Relaxed surfaces of Cs2ZnSnS4 (C2/c)

Miller indices refer to the conventional cell with roughly a = 10.9 Å, b = 10.9 Å, c = 16.4 Å, beta = 99.7°. A slab's termination, or an adsorbate's site, needn't be the most stable one. Unless it was free, the lattice is the bulk crystal's, which may come from another functional.

A (10-1) slab (24 Cs, 48 S, 12 Sn and 12 Zn atoms), relaxed in r2SCAN+rVV10:
96
Lattice="10.876 0 0 0 17.8404 0 0 0 31.1519" pbc="T T F"
S 8.987 6.88 8.175
S 7.327 15.8 8.175
Cs 6.443 4.821 9.26
Zn 7.841 8.458 9.328
Cs 9.871 13.741 9.26
Zn 8.473 17.378 9.328
S 7.512 1.613 9.492
S 8.802 10.533 9.492
Cs 2.244 1.338 9.587
Cs 3.194 10.258 9.587
S 1.009 4.535 9.747
S 4.429 13.455 9.747
Sn 10.258 6.173 10.077
Sn 6.056 15.093 10.077
S 5.973 8.082 10.484
S 10.341 17.002 10.484
S 0.758 8.101 10.798
S 4.68 17.021 10.798
Sn 6.188 1.008 11.386
Sn 10.126 9.928 11.386
Cs 3.488 6.036 11.812
Cs 1.95 14.956 11.812
S 4.743 2.839 11.924
S 8.751 5.675 11.92
S 0.695 11.759 11.924
S 7.563 14.595 11.92
Cs 10.259 2.436 11.995
Cs 6.055 11.356 11.995
Zn 7.329 7.553 12.301
Zn 8.985 16.473 12.301
S 2.146 0.418 13.055
S 3.292 9.338 13.055
S 7.624 0.356 13.172
S 8.69 9.276 13.172
Zn 3.507 2.155 13.896
Zn 1.931 11.075 13.896
Cs 0.611 7.245 14.241
Cs 4.827 16.166 14.241
S 2.103 4.045 14.341
S 6.122 6.913 14.276
S 3.335 12.966 14.341
S 10.192 15.833 14.276
Cs 7.477 3.647 14.504
Cs 8.837 12.567 14.504
Sn 4.629 8.685 14.905
Sn 0.809 17.605 14.905
S 4.904 1.59 15.576
S 10.185 1.59 15.576
S 0.534 10.51 15.576
S 6.129 10.51 15.576
Sn 0.809 3.415 16.247
Sn 4.629 12.335 16.247
Cs 8.837 8.452 16.648
Cs 7.477 17.373 16.648
S 3.335 8.054 16.811
S 2.103 16.974 16.811
Cs 4.827 4.854 16.911
S 10.192 5.186 16.875
Cs 0.611 13.774 16.911
S 6.122 14.107 16.875
Zn 3.507 1.024 17.256
Zn 1.931 9.944 17.256
S 7.624 2.823 17.98
S 8.69 11.743 17.98
S 2.146 2.761 18.097
S 3.292 11.682 18.097
Zn 8.985 4.546 18.851
Zn 7.329 13.467 18.851
S 4.743 0.34 19.227
Cs 10.259 0.743 19.157
S 7.563 6.425 19.231
S 0.695 9.26 19.227
Cs 6.055 9.663 19.157
S 8.751 15.345 19.231
Cs 1.95 6.063 19.34
Cs 3.488 14.983 19.34
Sn 6.188 2.172 19.766
Sn 10.126 11.092 19.766
S 4.68 3.998 20.354
S 0.758 12.919 20.354
S 10.341 4.017 20.667
S 5.973 12.938 20.667
Sn 6.056 5.927 21.075
Sn 10.258 14.847 21.075
S 4.429 7.565 21.405
S 1.009 16.485 21.405
Cs 2.244 1.842 21.565
Cs 3.194 10.762 21.565
S 7.512 1.566 21.66
S 8.802 10.487 21.66
Zn 8.473 3.641 21.824
Zn 7.841 12.562 21.824
Cs 9.871 7.278 21.892
Cs 6.443 16.199 21.892
S 7.327 5.22 22.977
S 8.987 14.14 22.977

A (001) slab (8 Cs, 16 S, 4 Sn and 4 Zn atoms), relaxed in r2SCAN+rVV10:
32
Lattice="7.7069 0 0 0.0328 7.7069 0 0 0 29.8963" pbc="T T F"
S 3.131 0.16 8.16
S 6.88 0.217 8.23
Cs 3.139 4.025 8.717
Cs 6.911 4.067 8.759
Sn 1.176 0.056 9.515
Zn 4.972 0.011 9.667
S 5.06 2.028 10.934
S 1.11 2.083 10.946
S 1.176 5.841 10.949
S 5.066 5.834 10.941
Zn 3.181 5.915 12.18
Sn 3.137 2.009 12.33
Cs 6.878 0.056 13.237
Cs 6.851 3.993 13.268
S 3.02 0.057 13.71
S 2.982 4.002 13.654
S 6.825 2.072 16.186
S 6.896 5.833 16.242
Cs 3.027 5.843 16.628
Cs 2.967 2.073 16.659
Sn 6.708 0.12 17.566
Zn 6.696 3.921 17.717
S 0.995 3.995 18.947
S 1.028 0.046 18.95
S 4.785 0.101 18.963
S 4.812 4.001 18.956
Zn 4.873 2.118 20.229
Sn 0.962 2.073 20.381
Cs 2.967 5.769 21.137
Cs 6.738 5.811 21.179
S 2.965 1.912 21.666
S 6.714 1.969 21.736

A (11-2) slab (16 Cs, 32 S, 8 Sn and 8 Zn atoms), relaxed in r2SCAN+rVV10:
64
Lattice="7.7069 0 0 -2.0724 20.7912 0 0 0 29.0945" pbc="T T F"
S -0.135 14.154 8.505
Cs 3.695 13.621 8.586
Zn 0.023 11.896 8.67
S 1.878 10.709 8.83
S 5.718 10.787 8.898
Cs -0.061 7.886 9.347
Cs 3.747 7.926 9.435
Sn -0.007 14.487 10.89
Cs -0.128 20.238 11.044
Zn 1.832 11.123 11.107
S 1.873 5.841 11.231
S 5.658 5.9 11.24
S -0.045 2.474 11.287
S 3.711 2.52 11.308
Sn 5.715 11.071 11.291
S -0.172 16.749 11.521
S 3.716 20 11.491
S 1.942 13.379 11.717
S 5.632 13.451 11.798
Cs 3.68 16.59 11.834
Sn -0.104 4.753 12.072
Sn 5.623 1.434 12.227
Zn 3.785 4.656 12.187
S -0.029 10.09 12.247
S 3.718 10.145 12.236
Zn 0.028 16.877 13.987
Cs 1.887 1.863 14.274
Cs 1.882 7.792 14.274
Cs 5.653 7.822 14.299
S 3.721 4.957 14.44
S -0.111 19.169 14.445
S -0.079 4.934 14.454
S 5.746 1.623 14.65
S 5.713 15.857 14.64
S 1.914 15.835 14.654
Cs -0.019 12.97 14.796
Cs 3.753 12.999 14.821
Cs 3.747 18.928 14.821
Zn 5.607 3.914 15.108
S 5.663 10.701 16.847
S 1.916 10.646 16.858
Zn 1.85 16.135 16.907
Sn 0.011 19.357 16.868
Sn 5.739 16.038 17.023
Cs 1.955 4.202 17.261
S 0.002 7.34 17.296
S 3.693 7.413 17.378
S 1.919 0.791 17.603
S 5.806 4.042 17.573
Sn -0.08 9.72 17.804
S 1.923 18.271 17.786
S 5.679 18.317 17.808
S -0.023 14.891 17.855
S 3.762 14.95 17.864
Zn 3.802 9.668 17.988
Cs 5.762 0.554 18.05
Sn 5.642 6.304 18.204
Cs 1.887 12.866 19.659
Cs 5.696 12.905 19.747
S -0.083 10.004 20.197
S 3.757 10.082 20.264
Zn 5.612 8.895 20.424
Cs 1.94 7.171 20.509
S 5.77 6.637 20.589

A (11-1) slab (16 Cs, 32 S, 8 Sn and 8 Zn atoms), relaxed in r2SCAN+rVV10:
64
Lattice="7.7069 0 0 -2.1052 16.9382 0 0 0 30.299" pbc="T T F"
Cs 1.97 0.92 7.941
S 5.781 0.466 8.213
S -0.028 3.572 9.241
S 3.704 3.605 9.282
Cs -0.063 9.326 9.347
Cs 3.749 9.336 9.439
Sn 5.632 2.262 9.703
S 1.88 12.119 9.908
S 5.711 12.178 10.002
Zn 0.024 13.266 10.187
S 1.878 6.741 10.402
S 5.657 6.78 10.415
Cs 3.706 15.069 10.711
Sn -0.1 5.427 10.788
Zn 3.788 5.298 10.864
S -0.142 15.431 10.89
Cs 1.908 1.983 11.86
S 5.745 1.532 12.025
Zn 1.831 11.654 12.163
Sn 5.711 11.544 12.32
S -0.036 10.271 12.848
S 3.716 10.334 12.867
S -0.077 4.704 13.064
S 3.726 4.731 13.064
Sn -0.007 14.833 13.233
Zn 5.611 3.515 13.287
S 1.925 13.495 13.596
S 5.644 13.545 13.704
Cs 1.884 7.445 13.96
Cs 5.656 7.466 13.988
Cs 3.689 16.346 14.747
S -0.174 16.711 14.658
S 5.809 2.766 15.641
Cs 1.945 3.13 15.552
Cs -0.021 12.01 16.311
Cs 3.75 12.031 16.339
S -0.01 5.931 16.595
S 3.709 5.981 16.703
Zn 0.024 15.961 17.012
Sn 5.641 4.643 17.066
S 1.909 14.745 17.235
S 5.712 14.773 17.235
S 1.918 9.142 17.432
S 5.67 9.205 17.451
Sn -0.076 7.932 17.979
Zn 3.804 7.822 18.136
S 1.994 1.006 18.274
Cs 5.831 0.555 18.439
S 5.777 4.045 19.409
Zn 1.846 14.178 19.435
Sn 5.735 14.049 19.511
Cs 1.929 4.407 19.588
S -0.023 12.696 19.884
S 3.757 12.735 19.897
Zn 5.611 6.21 20.112
S -0.076 7.298 20.297
S 3.754 7.357 20.391
Sn 2.108 0.276 20.596
Cs 1.885 10.14 20.86
Cs 5.697 10.15 20.952
S 1.93 15.871 21.017
S 5.663 15.905 21.058
S 1.958 2.072 22.086
Cs 5.77 1.618 22.358

A (100) slab (16 Cs, 32 S, 8 Sn and 8 Zn atoms), relaxed in r2SCAN+rVV10:
64
Lattice="10.876 0 0 0 16.2755 0 0 0 28.0153" pbc="T T F"
S 6.391 2.86 8.437
S 4.485 10.997 8.437
S 3.322 5.448 8.579
S 7.554 13.586 8.579
Cs 5.72 7.894 8.858
Cs 5.156 16.032 8.858
Sn 4.698 3.827 9.681
Sn 6.178 11.965 9.681
Zn 2.306 6.103 10.472
Zn 8.57 14.241 10.472
Cs 9.108 2.774 10.682
Cs 1.768 10.911 10.682
S 3.364 2.317 11.013
S 7.512 10.455 11.013
S 6.133 5.101 11.318
S 4.743 13.239 11.318
S 0.521 5.192 11.376
S 10.355 13.329 11.376
S 3.367 7.772 11.735
S 7.509 15.91 11.735
Cs 8.709 7.343 11.884
Cs 2.167 15.481 11.884
Zn 1.92 3.641 12.35
Zn 8.956 11.779 12.35
Sn 4.682 6.163 12.958
Sn 6.194 14.3 12.958
S 0.694 1.908 13.484
Cs 6.092 2.287 13.542
S 10.182 10.045 13.484
Cs 4.784 10.425 13.542
S 8.719 4.551 13.949
S 2.157 12.689 13.949
S 3.281 4.599 14.066
S 7.595 12.737 14.066
Cs 0.654 6.863 14.473
S 6.132 7.242 14.531
Cs 10.222 15.001 14.473
S 4.744 15.38 14.531
Sn 10.12 2.987 15.057
Sn 0.756 11.125 15.057
Zn 7.358 5.509 15.665
Zn 3.518 13.647 15.665
Cs 3.271 1.807 16.131
Cs 7.605 9.944 16.131
S 8.805 1.378 16.281
S 2.071 9.516 16.281
S 5.959 3.959 16.64
S 4.917 12.096 16.64
S 0.695 4.049 16.697
S 10.181 12.187 16.697
S 8.802 6.833 17.002
S 2.074 14.971 17.002
Cs 3.67 6.377 17.333
Cs 7.206 14.514 17.333
Zn 7.744 3.047 17.543
Zn 3.132 11.185 17.543
Sn 10.136 5.323 18.334
Sn 0.74 13.461 18.334
Cs 0.282 1.256 19.157
Cs 10.594 9.394 19.157
S 8.76 3.702 19.437
S 2.116 11.84 19.437
S 0.953 6.291 19.579
S 9.923 14.428 19.579

A (021) slab (16 Cs, 32 S, 8 Sn and 8 Zn atoms), relaxed in r2SCAN+rVV10:
64
Lattice="10.9224 0 0 2.444 16.8926 0 0 0 28.2266" pbc="T T F"
S 3.124 14.701 8.085
Cs 3.041 0.192 8.851
S 1.861 3.307 8.879
Zn 4.117 13.209 9.374
S 4.855 5.667 9.595
S 3.285 11.199 10.04
Zn 13.096 15.089 10.035
Cs 8.917 11.385 10.195
Cs 2.352 7.898 10.315
Sn 3.35 3.968 10.54
S 7.633 8.268 10.686
S 5.942 13.814 10.677
S 11.335 13.89 10.842
Cs 10.078 2.913 11.044
Sn 6.19 6.578 11.433
S 4.685 2.182 11.492
Sn 1.783 12.089 11.677
S 3.128 16.396 11.693
Cs 8.5 15.93 11.807
S 1.929 4.947 12.258
S 7.507 4.797 12.354
Sn 4.62 14.674 12.509
S 11.434 10.305 12.576
Cs 6.061 10.652 12.683
Cs 10.13 7.124 12.943
S 4.648 7.461 13.106
Zn 5.944 3.278 13.172
S 8.69 12.895 13.304
S 3.207 12.934 13.5
S 7.425 1.425 13.923
Cs 2.042 1.864 13.935
Zn 3.434 5.612 13.92
Zn 9.933 11.28 14.307
Cs 11.324 15.029 14.292
S 5.941 15.468 14.304
S 10.159 3.958 14.726
S 4.676 3.998 14.923
S 8.719 9.431 15.12
Zn 7.423 13.614 15.055
Cs 3.237 9.769 15.284
Cs 7.305 6.241 15.544
Sn 8.746 2.219 15.718
S 1.933 6.588 15.651
S 5.86 12.096 15.873
S 11.437 11.945 15.968
Cs 4.866 0.963 16.42
S 10.238 0.496 16.533
Sn 11.584 4.804 16.55
S 8.682 14.711 16.734
Sn 7.177 10.315 16.794
Cs 3.288 13.98 17.182
S 2.032 3.003 17.384
S 7.424 3.078 17.549
S 5.734 8.624 17.54
Sn 10.016 12.925 17.687
Cs 11.015 8.995 17.911
Cs 4.449 5.508 18.032
Zn 0.27 1.803 18.192
S 10.082 5.693 18.186
S 8.512 11.226 18.631
Zn 9.25 3.684 18.853
S 11.505 13.585 19.347
Cs 10.325 16.7 19.376
S 10.243 2.192 20.142
